Relaxed structures from a DFT study of interstitial Cu at the coherent twin boundary on (111) in BN (F-43m)

They can include metastable forms and reference structures, such as a clean host or a free molecule. Learned potentials proposed many of the starting structures, and made any amorphous part.

A guest at one site (B192CuN192, charge +1), relaxed in r2SCAN:
385
Lattice="7.6573 -4.4209 0 0 8.8419 0 0 0 33.382" pbc="T T T"
N 6.38 -2.216 1.519
N 2.554 -0.005 1.518
N 5.105 -0.005 1.52
N 1.277 2.204 1.518
N 3.83 2.206 1.52
N 6.381 2.204 1.518
N 0 4.411 1.516
N 2.553 4.415 1.52
N 5.104 4.416 1.519
N 1.277 6.624 1.518
N 3.828 6.627 1.519
N 0 8.836 1.519
B 3.829 -0.741 2.03
B 6.381 -0.744 2.029
B 0 1.469 2.029
B 2.555 1.469 2.029
B 5.106 1.469 2.031
B 1.277 3.676 2.028
B 3.83 3.679 2.032
B 6.38 3.679 2.029
B 0 5.882 2.024
B 2.553 5.888 2.03
B 5.103 5.89 2.029
B 1.278 8.099 2.028
N 7.656 -2.951 3.599
N 3.828 -0.74 3.602
N 6.379 -0.745 3.603
N 2.556 1.471 3.599
N 5.107 1.468 3.604
N 1.278 3.674 3.6
N 3.83 3.68 3.606
N 6.378 3.677 3.597
N 0 5.874 3.587
N 2.553 5.886 3.603
N 5.101 5.892 3.6
N 1.278 8.098 3.596
B 5.101 -1.477 4.114
B 7.656 -1.478 4.111
B 1.28 0.737 4.103
B 3.831 0.735 4.11
B 6.38 0.725 4.11
B 2.556 2.943 4.114
B 5.105 2.943 4.115
B 7.655 2.921 4.087
B 1.277 5.142 4.104
B 3.83 5.154 4.116
B 6.374 5.157 4.104
B 2.554 7.361 4.107
N 7.655 2.904 5.626
N 6.373 -3.679 5.673
N 5.099 -1.473 5.691
N 7.655 -1.472 5.691
N 1.279 0.742 5.673
N 3.83 0.738 5.686
N 6.377 0.723 5.69
N 2.557 2.947 5.692
N 5.106 2.942 5.697
N 1.281 5.137 5.681
N 3.834 5.156 5.697
N 2.554 7.359 5.683
B 7.647 4.402 6.108
B 3.834 -2.214 6.212
B 6.377 -2.198 6.195
B 2.561 0.005 6.171
B 5.096 -0.001 6.207
B 7.655 -0.002 6.209
B 1.276 2.226 6.195
B 3.827 2.211 6.212
B 6.376 2.186 6.188
B 2.566 4.418 6.208
B 5.11 4.421 6.204
B 1.278 6.592 6.154
N 7.65 4.157 7.554
N 3.841 -2.209 7.799
N 6.345 -2.135 7.771
N 2.546 -0.012 7.754
N 5.072 0.019 7.792
N 7.656 0.019 7.799
N 3.818 2.213 7.797
N 6.355 2.159 7.786
N 1.297 2.299 7.772
N 2.588 4.438 7.792
N 5.131 4.418 7.792
N 1.306 6.555 7.767
B 1.299 7.991 7.977
B 6.376 3.607 8.219
B 5.121 -2.938 8.335
B 3.82 -0.738 8.326
B 6.332 -0.66 8.332
B 2.542 1.492 8.327
B 5.077 1.469 8.323
B 7.652 1.461 8.321
B 3.844 3.688 8.329
B 1.324 3.762 8.331
B 2.59 5.885 8.324
B 7.631 -2.422 8.399
Cu 0.385 0.389 9.12
N 5.129 -2.93 9.913
N 7.647 -2.499 9.876
N 3.816 -0.721 9.918
N 6.328 -0.647 9.922
N 2.531 1.487 9.918
N 5.081 1.489 9.916
N 3.848 3.699 9.914
N 1.333 3.778 9.922
N 0.003 5.899 9.914
N 2.586 5.902 9.917
N 6.385 3.641 9.963
N 1.31 8.021 10.14
B 3.839 -2.194 10.448
B 3.827 2.23 10.45
B 6.345 -2.107 10.471
B 2.564 -0.004 10.511
B 5.077 0.039 10.455
B 6.363 2.168 10.456
B 1.302 2.334 10.474
B 5.118 4.434 10.459
B 0.001 4.455 10.451
B 2.59 4.458 10.454
B 1.307 6.568 10.478
B 7.652 4.051 10.726
N 3.834 -2.201 12.012
N 6.376 -2.189 12.021
N 2.57 0.016 12.049
N 5.099 0.014 12.019
N 1.283 2.233 12.021
N 3.832 2.222 12.013
N 6.383 2.198 12.024
N 0.003 4.426 12.014
N 2.569 4.43 12.019
N 5.111 4.431 12.015
N 1.286 6.598 12.05
N 7.649 -4.415 12.099
B 0.001 2.96 12.549
B 5.105 2.953 12.546
B 3.833 5.168 12.547
B 6.362 -3.664 12.564
B 2.563 -1.475 12.56
B 5.101 -1.459 12.551
B 6.38 0.73 12.551
B 1.299 0.757 12.565
B 3.838 0.751 12.561
B 2.564 2.961 12.55
B 1.287 5.145 12.563
B 0.006 7.315 12.603
N 6.378 -3.674 14.107
N 2.558 -1.471 14.106
N 5.105 -1.466 14.102
N 1.283 0.746 14.107
N 3.836 0.747 14.109
N 6.385 0.737 14.103
N 0.003 2.952 14.101
N 2.56 2.953 14.102
N 5.109 2.953 14.098
N 1.281 5.151 14.111
N 3.833 5.165 14.1
N 0.003 7.359 14.121
B 5.104 -2.939 14.633
B 1.285 -0.733 14.635
B 3.834 -0.73 14.633
B 6.383 -0.734 14.631
B 0.002 1.482 14.631
B 2.561 1.482 14.635
B 5.11 1.478 14.632
B 1.281 3.684 14.634
B 3.833 3.69 14.628
B 6.379 3.689 14.634
B 0.004 5.884 14.642
B 2.557 5.895 14.633
N 5.107 -2.943 16.182
N 1.28 -0.734 16.181
N 3.832 -0.733 16.181
N 6.384 -0.735 16.181
N 0.003 1.477 16.18
N 2.557 1.478 16.182
N 5.11 1.478 16.181
N 1.28 3.684 16.182
N 3.833 3.688 16.179
N 6.384 3.688 16.18
N 0.004 5.893 16.185
N 2.556 5.897 16.181
B 3.832 -2.207 16.708
B 6.384 -2.207 16.707
B 0.003 0.004 16.706
B 2.557 0.004 16.707
B 5.109 0.003 16.707
B 1.28 2.213 16.708
B 3.833 2.214 16.707
B 6.384 2.212 16.708
B 0.004 4.42 16.709
B 2.556 4.423 16.707
B 5.107 4.425 16.707
B 1.28 6.633 16.708
N 3.832 -2.208 18.258
N 6.384 -2.209 18.257
N 0.003 0.002 18.256
N 2.556 0.002 18.257
N 5.108 0.002 18.257
N 1.279 2.212 18.258
N 3.832 2.213 18.257
N 6.385 2.213 18.257
N 0.003 4.422 18.258
N 2.556 4.423 18.257
N 5.108 4.423 18.257
N 1.28 6.633 18.257
B 6.384 -3.682 18.781
B 2.556 -1.472 18.782
B 5.108 -1.472 18.782
B 1.279 0.738 18.782
B 3.832 0.739 18.781
B 6.384 0.738 18.782
B 0.003 2.948 18.782
B 2.556 2.949 18.782
B 5.108 2.949 18.782
B 1.28 5.159 18.782
B 3.832 5.16 18.781
B 0.003 7.37 18.781
N 6.384 -3.683 20.333
N 2.555 -1.473 20.334
N 5.108 -1.473 20.334
N 1.279 0.738 20.334
N 3.832 0.738 20.334
N 6.384 0.738 20.334
N 0.003 2.948 20.334
N 2.555 2.948 20.334
N 5.108 2.948 20.334
N 1.279 5.159 20.334
N 3.832 5.159 20.334
N 0.003 7.369 20.333
B 5.108 -2.947 20.856
B 1.279 -0.736 20.856
B 3.832 -0.736 20.856
B 6.384 -0.736 20.856
B 0.003 1.474 20.856
B 2.555 1.474 20.856
B 5.108 1.474 20.856
B 1.279 3.685 20.856
B 3.832 3.685 20.856
B 6.384 3.685 20.856
B 0.003 5.895 20.856
B 2.555 5.895 20.856
N 5.107 -2.947 22.41
N 1.279 -0.737 22.411
N 3.831 -0.737 22.411
N 6.384 -0.737 22.411
N 0.003 1.473 22.411
N 2.555 1.474 22.411
N 5.107 1.474 22.411
N 1.279 3.684 22.411
N 3.831 3.684 22.411
N 6.384 3.684 22.411
N 0.003 5.895 22.411
N 2.555 5.895 22.411
B 3.831 -2.211 22.931
B 6.384 -2.211 22.931
B 0.003 0 22.931
B 2.555 0 22.931
B 5.107 0 22.931
B 1.279 2.21 22.931
B 3.831 2.21 22.931
B 6.384 2.21 22.931
B 0.003 4.421 22.931
B 2.555 4.421 22.931
B 5.107 4.421 22.931
B 1.279 6.631 22.931
N 3.831 -2.212 24.487
N 6.383 -2.212 24.487
N 0.002 -0.001 24.487
N 2.555 -0.001 24.487
N 5.107 -0.001 24.487
N 1.278 2.209 24.487
N 3.831 2.209 24.487
N 6.383 2.209 24.487
N 0.002 4.42 24.487
N 2.555 4.42 24.487
N 5.107 4.42 24.487
N 1.278 6.63 24.487
B 6.383 -3.685 25.011
B 2.555 -1.475 25.011
B 5.107 -1.475 25.011
B 1.278 0.736 25.011
B 3.831 0.736 25.011
B 6.383 0.736 25.011
B 0.002 2.946 25.011
B 2.555 2.946 25.011
B 5.107 2.946 25.011
B 1.278 5.156 25.011
B 3.831 5.156 25.011
B 0.002 7.367 25.011
N 5.107 -1.476 26.582
N 1.278 0.735 26.582
N 3.831 0.735 26.582
N 6.383 0.735 26.582
N 0.002 2.945 26.582
N 2.554 2.945 26.582
N 5.107 2.945 26.582
N 1.278 5.156 26.582
N 3.831 5.156 26.582
N 6.383 5.156 26.582
N 0.002 7.366 26.582
N 2.554 7.366 26.582
B 6.383 -2.213 27.102
B 2.554 -0.002 27.102
B 5.107 -0.002 27.102
B 1.278 2.208 27.102
B 3.83 2.208 27.102
B 6.383 2.208 27.102
B 0.002 4.419 27.102
B 2.554 4.419 27.102
B 5.107 4.419 27.102
B 1.278 6.629 27.102
B 3.83 6.629 27.102
B 0.002 8.84 27.102
N 6.383 -2.214 28.662
N 2.554 -0.003 28.662
N 5.106 -0.003 28.662
N 1.278 2.207 28.662
N 3.83 2.207 28.662
N 6.383 2.207 28.662
N 0.002 4.418 28.662
N 2.554 4.418 28.662
N 5.106 4.418 28.662
N 1.278 6.628 28.662
N 3.83 6.628 28.662
N 0.002 8.839 28.662
B 3.83 -0.74 29.178
B 6.382 -0.74 29.178
B 0.001 1.47 29.178
B 2.554 1.47 29.178
B 5.106 1.47 29.178
B 1.278 3.681 29.178
B 3.83 3.681 29.178
B 6.383 3.681 29.178
B 0.001 5.891 29.178
B 2.554 5.891 29.178
B 5.106 5.891 29.178
B 1.278 8.102 29.178
N 3.83 -0.741 30.741
N 6.382 -0.741 30.741
N 0.001 1.469 30.741
N 2.554 1.47 30.741
N 5.106 1.47 30.741
N 1.277 3.68 30.741
N 3.83 3.68 30.741
N 6.382 3.68 30.741
N 0.001 5.89 30.741
N 2.554 5.891 30.741
N 5.106 5.891 30.741
N 1.277 8.101 30.741
B 5.106 -1.478 31.255
B 1.277 0.732 31.255
B 3.83 0.733 31.255
B 6.382 0.732 31.255
B 0.001 2.943 31.255
B 2.554 2.943 31.255
B 5.106 2.943 31.255
B 1.277 5.153 31.255
B 3.83 5.154 31.255
B 6.382 5.153 31.255
B 0.001 7.364 31.255
B 2.554 7.364 31.255
N 5.105 -1.478 32.821
N 1.277 0.732 32.821
N 3.83 0.732 32.821
N 6.382 0.731 32.82
N 0.001 2.941 32.82
N 2.554 2.942 32.821
N 5.106 2.943 32.821
N 1.277 5.152 32.821
N 3.829 5.153 32.821
N 6.382 5.153 32.821
N 0.001 7.363 32.821
N 2.553 7.364 32.821
B 6.381 -2.216 33.333
B 2.554 -0.005 33.333
B 5.106 -0.005 33.333
B 1.277 2.205 33.332
B 3.83 2.206 33.333
B 6.382 2.205 33.333
B 0.001 4.414 33.331
B 2.553 4.416 33.333
B 5.105 4.416 33.333
B 1.277 6.626 33.333
B 3.829 6.627 33.333
B 0.001 8.837 33.333

A guest at one site (B192CuN192, charge +1), relaxed in r2SCAN:
385
Lattice="7.6573 -4.4209 0 0 8.8419 0 0 0 33.382" pbc="T T T"
N 3.826 -2.209 1.519
N 6.377 -2.208 1.517
N 2.549 0.001 1.518
N 5.098 0.004 1.514
N 7.653 0.003 1.517
N 1.273 2.212 1.518
N 3.825 2.213 1.517
N 6.378 2.213 1.519
N 2.551 4.423 1.517
N 5.103 4.423 1.519
N 7.654 4.421 1.518
N 1.273 6.632 1.518
B 5.103 -2.945 2.03
B 7.653 -2.947 2.028
B 3.824 -0.735 2.028
B 6.372 -0.732 2.023
B 2.549 1.475 2.028
B 5.1 1.477 2.027
B 7.653 1.476 2.029
B 1.274 3.687 2.027
B 3.828 3.687 2.028
B 6.379 3.686 2.031
B 2.55 5.896 2.029
B 1.273 8.104 2.028
N 5.103 -2.945 3.603
N 7.652 -2.948 3.595
N 3.822 -0.736 3.601
N 6.365 -0.728 3.585
N 2.551 1.473 3.598
N 5.098 1.479 3.599
N 7.652 1.477 3.602
N 1.272 3.688 3.595
N 3.83 3.687 3.598
N 6.38 3.686 3.605
N 2.551 5.895 3.601
N 1.274 8.102 3.599
B 6.379 -3.683 4.114
B 5.096 -1.47 4.109
B 7.635 -1.464 4.085
B 1.274 0.73 4.103
B 3.826 0.737 4.11
B 6.369 0.744 4.103
B 2.556 2.949 4.102
B 7.656 2.949 4.115
B 5.105 2.951 4.113
B 1.272 5.161 4.106
B 3.83 5.159 4.109
B 2.549 7.365 4.112
N 7.62 -1.456 5.625
N 6.379 -3.682 5.695
N 5.092 -1.472 5.689
N 1.278 0.726 5.672
N 3.831 0.733 5.69
N 6.366 0.75 5.68
N 2.56 2.946 5.672
N 5.109 2.95 5.69
N 1.271 5.162 5.682
N 3.832 5.157 5.685
N 0.002 7.372 5.696
N 2.552 7.362 5.69
B 1.256 2.21 6.107
B 6.359 -2.204 6.186
B 0.004 0.003 6.203
B 2.562 -0.011 6.194
B 5.103 -0.002 6.208
B 7.626 0.02 6.153
B 3.843 2.201 6.194
B 6.387 2.222 6.207
B 2.562 4.424 6.17
B 5.106 4.418 6.21
B 1.277 6.636 6.211
B 3.825 6.622 6.206
N 1.045 2.334 7.553
N 6.325 -2.209 7.785
N 2.602 -0.07 7.77
N 0.012 0.022 7.791
N 5.122 -0.012 7.798
N 7.608 0.063 7.766
N 3.917 2.183 7.771
N 6.416 2.231 7.791
N 2.541 4.42 7.753
N 5.103 4.409 7.796
N 1.285 6.639 7.797
N 3.83 6.592 7.791
B 1.19 3.76 7.975
B 7.59 -2.915 8.218
B 3.872 -0.82 8.331
B 1.294 -0.729 8.333
B 6.369 -0.737 8.32
B 5.198 1.474 8.329
B 3.841 3.665 8.326
B 6.394 3.694 8.327
B 0.011 5.93 8.323
B 2.548 5.886 8.325
B 5.089 5.872 8.322
B 2.996 1.187 8.397
Cu 1.808 2.349 9.118
N 3.882 -0.829 9.921
N 1.305 -0.726 9.912
N 6.388 -0.737 9.913
N 2.936 1.239 9.874
N 5.216 1.475 9.921
N 3.831 3.658 9.917
N 6.405 3.692 9.913
N 0.025 5.919 9.915
N 2.562 5.874 9.917
N 5.108 5.864 9.914
N 7.623 -2.924 9.962
N 1.222 3.754 10.138
B 5.122 4.409 10.449
B 1.297 6.63 10.447
B 6.337 -2.206 10.455
B 2.626 -0.084 10.469
B 0.019 0.004 10.457
B 5.136 -0.017 10.45
B 7.619 0.057 10.477
B 3.95 2.17 10.473
B 6.433 2.223 10.453
B 2.556 4.431 10.51
B 3.851 6.587 10.454
B 0.955 2.389 10.724
N 6.373 -2.205 12.023
N 0.013 -0.002 12.014
N 2.57 -0.016 12.02
N 5.113 -0.002 12.013
N 7.635 0.023 12.049
N 3.853 2.204 12.019
N 6.399 2.218 12.018
N 2.577 4.427 12.048
N 5.118 4.417 12.011
N 1.289 6.63 12.011
N 3.839 6.618 12.018
N 1.278 2.199 12.097
B 6.387 -3.688 12.545
B 3.841 0.73 12.547
B 5.124 2.949 12.549
B 0.012 7.365 12.546
B 2.565 7.356 12.55
B 5.1 -1.473 12.55
B 7.616 -1.444 12.602
B 1.286 0.708 12.563
B 6.377 0.751 12.562
B 2.583 2.956 12.564
B 1.281 5.166 12.559
B 3.847 5.158 12.56
N 6.39 -3.684 14.097
N 2.561 -1.479 14.101
N 5.108 -1.472 14.102
N 7.653 -1.468 14.12
N 1.285 0.727 14.106
N 3.836 0.735 14.1
N 6.379 0.743 14.11
N 2.566 2.947 14.106
N 5.115 2.949 14.101
N 1.283 5.16 14.105
N 3.843 5.158 14.107
N 0.01 7.367 14.099
B 5.113 -2.946 14.631
B 3.833 -0.738 14.629
B 6.376 -0.73 14.641
B 0.005 1.468 14.632
B 2.562 1.47 14.63
B 5.109 1.476 14.632
B 1.285 3.688 14.634
B 3.842 3.686 14.633
B 6.39 3.683 14.627
B 0.004 5.897 14.632
B 2.562 5.894 14.632
B 1.284 8.099 14.632
N 5.113 -2.946 16.18
N 1.283 -0.739 16.18
N 3.834 -0.737 16.179
N 6.383 -0.735 16.184
N 0.006 1.473 16.179
N 2.558 1.473 16.179
N 5.108 1.475 16.181
N 1.283 3.685 16.18
N 3.836 3.684 16.181
N 6.388 3.684 16.178
N 0.005 5.895 16.18
N 2.559 5.894 16.18
B 3.835 -2.21 16.706
B 6.386 -2.21 16.707
B 0.006 -0.001 16.705
B 2.558 -0.001 16.706
B 5.108 0.002 16.708
B 1.282 2.21 16.705
B 3.834 2.211 16.707
B 6.386 2.211 16.705
B 0.005 4.422 16.706
B 2.56 4.421 16.706
B 5.112 4.421 16.705
B 1.282 6.631 16.706
N 3.834 -2.21 18.256
N 6.386 -2.21 18.256
N 0.005 0 18.256
N 2.557 0 18.256
N 5.109 0.001 18.257
N 1.281 2.211 18.255
N 3.833 2.211 18.257
N 6.386 2.211 18.256
N 0.005 4.421 18.256
N 2.558 4.421 18.256
N 5.11 4.421 18.256
N 1.281 6.631 18.256
B 6.386 -3.684 18.78
B 2.557 -1.473 18.78
B 5.109 -1.473 18.781
B 1.281 0.737 18.78
B 3.833 0.737 18.781
B 6.385 0.738 18.78
B 0.005 2.948 18.78
B 2.557 2.948 18.78
B 5.109 2.948 18.78
B 1.281 5.158 18.781
B 3.834 5.158 18.78
B 0.005 7.368 18.78
N 6.385 -3.684 20.332
N 2.556 -1.473 20.332
N 5.109 -1.473 20.333
N 1.28 0.737 20.332
N 3.832 0.737 20.333
N 6.385 0.737 20.332
N 0.004 2.948 20.332
N 2.556 2.948 20.333
N 5.109 2.948 20.332
N 1.28 5.158 20.333
N 3.833 5.158 20.332
N 0.004 7.369 20.332
B 5.108 -2.947 20.855
B 1.28 -0.736 20.855
B 3.832 -0.736 20.855
B 6.385 -0.736 20.855
B 0.004 1.474 20.855
B 2.556 1.474 20.855
B 5.108 1.474 20.855
B 1.28 3.685 20.855
B 3.832 3.685 20.855
B 6.385 3.685 20.855
B 0.004 5.895 20.855
B 2.556 5.895 20.855
N 5.108 -2.947 22.409
N 1.279 -0.736 22.409
N 3.831 -0.736 22.409
N 6.384 -0.736 22.409
N 0.003 1.474 22.409
N 2.555 1.474 22.409
N 5.108 1.474 22.409
N 1.279 3.685 22.409
N 3.831 3.685 22.409
N 6.384 3.685 22.409
N 0.003 5.895 22.409
N 2.555 5.895 22.409
B 3.831 -2.21 22.93
B 6.384 -2.21 22.93
B 0.003 0.001 22.93
B 2.555 0.001 22.93
B 5.107 0.001 22.93
B 1.279 2.211 22.93
B 3.831 2.211 22.93
B 6.384 2.211 22.93
B 0.003 4.422 22.93
B 2.555 4.422 22.93
B 5.107 4.422 22.93
B 1.279 6.632 22.93
N 3.83 -2.21 24.486
N 6.383 -2.21 24.486
N 0.002 0.001 24.486
N 2.554 0.001 24.486
N 5.107 0.001 24.486
N 1.278 2.211 24.486
N 3.83 2.211 24.486
N 6.383 2.211 24.486
N 0.002 4.422 24.486
N 2.554 4.422 24.486
N 5.107 4.422 24.486
N 1.278 6.632 24.486
B 6.383 -3.683 25.01
B 2.554 -1.473 25.01
B 5.106 -1.473 25.01
B 1.278 0.738 25.01
B 3.83 0.738 25.01
B 6.383 0.738 25.01
B 0.002 2.948 25.01
B 2.554 2.948 25.01
B 5.106 2.948 25.01
B 1.278 5.159 25.01
B 3.83 5.159 25.01
B 0.002 7.369 25.01
N 6.382 -3.683 26.581
N 2.553 -1.473 26.581
N 5.106 -1.473 26.581
N 1.277 0.738 26.581
N 3.829 0.738 26.581
N 6.382 0.738 26.581
N 0.001 2.948 26.581
N 2.553 2.948 26.581
N 5.106 2.948 26.581
N 1.277 5.159 26.581
N 3.829 5.159 26.581
N 0.001 7.369 26.581
B 3.829 -2.209 27.101
B 6.382 -2.209 27.101
B 0 0.001 27.101
B 2.553 0.001 27.101
B 5.105 0.001 27.101
B 1.277 2.212 27.101
B 3.829 2.212 27.101
B 6.382 2.212 27.101
B 0 4.422 27.101
B 2.553 4.422 27.101
B 5.105 4.422 27.101
B 1.277 6.633 27.101
N 3.828 -2.209 28.661
N 6.381 -2.209 28.661
N 0 0.001 28.661
N 2.552 0.001 28.661
N 5.105 0.001 28.661
N 1.276 2.212 28.661
N 3.828 2.212 28.661
N 6.381 2.212 28.661
N 0 4.422 28.661
N 2.552 4.422 28.661
N 5.105 4.422 28.661
N 1.276 6.633 28.661
B 5.104 -2.946 29.177
B 1.276 -0.736 29.177
B 3.828 -0.735 29.177
B 6.38 -0.735 29.177
B -0.001 1.475 29.177
B 2.552 1.475 29.177
B 5.104 1.475 29.177
B 1.276 3.685 29.177
B 3.828 3.685 29.177
B 6.381 3.685 29.177
B -0.001 5.896 29.177
B 2.552 5.896 29.177
N 5.104 -2.946 30.74
N 7.656 -2.946 30.74
N 1.275 -0.735 30.74
N 3.827 -0.735 30.74
N 6.38 -0.735 30.74
N 2.551 1.475 30.74
N 5.103 1.475 30.74
N 7.656 1.475 30.74
N 1.275 3.686 30.74
N 3.827 3.686 30.74
N 6.38 3.686 30.74
N 2.551 5.896 30.74
B 6.38 -3.683 31.254
B 2.551 -1.472 31.254
B 5.103 -1.472 31.254
B 7.656 -1.472 31.254
B 1.275 0.738 31.254
B 3.827 0.739 31.253
B 6.379 0.739 31.254
B 2.551 2.949 31.254
B 5.103 2.949 31.254
B 7.656 2.949 31.254
B 1.275 5.159 31.254
B 3.827 5.159 31.254
N 6.379 -3.683 32.82
N 2.55 -1.472 32.82
N 5.102 -1.472 32.819
N 7.655 -1.472 32.82
N 1.274 0.738 32.82
N 3.825 0.739 32.819
N 6.378 0.739 32.819
N 2.55 2.949 32.819
N 5.103 2.949 32.82
N 7.655 2.949 32.82
N 1.274 5.159 32.819
N 3.827 5.159 32.82
B 7.655 -4.42 33.332
B 3.826 -2.209 33.332
B 6.378 -2.209 33.331
B 2.55 0.001 33.331
B 5.101 0.003 33.33
B 7.655 0.002 33.332
B 1.274 2.212 33.332
B 3.826 2.213 33.331
B 6.378 2.212 33.332
B 2.551 4.423 33.332
B 5.103 4.423 33.332
B 1.274 6.632 33.332
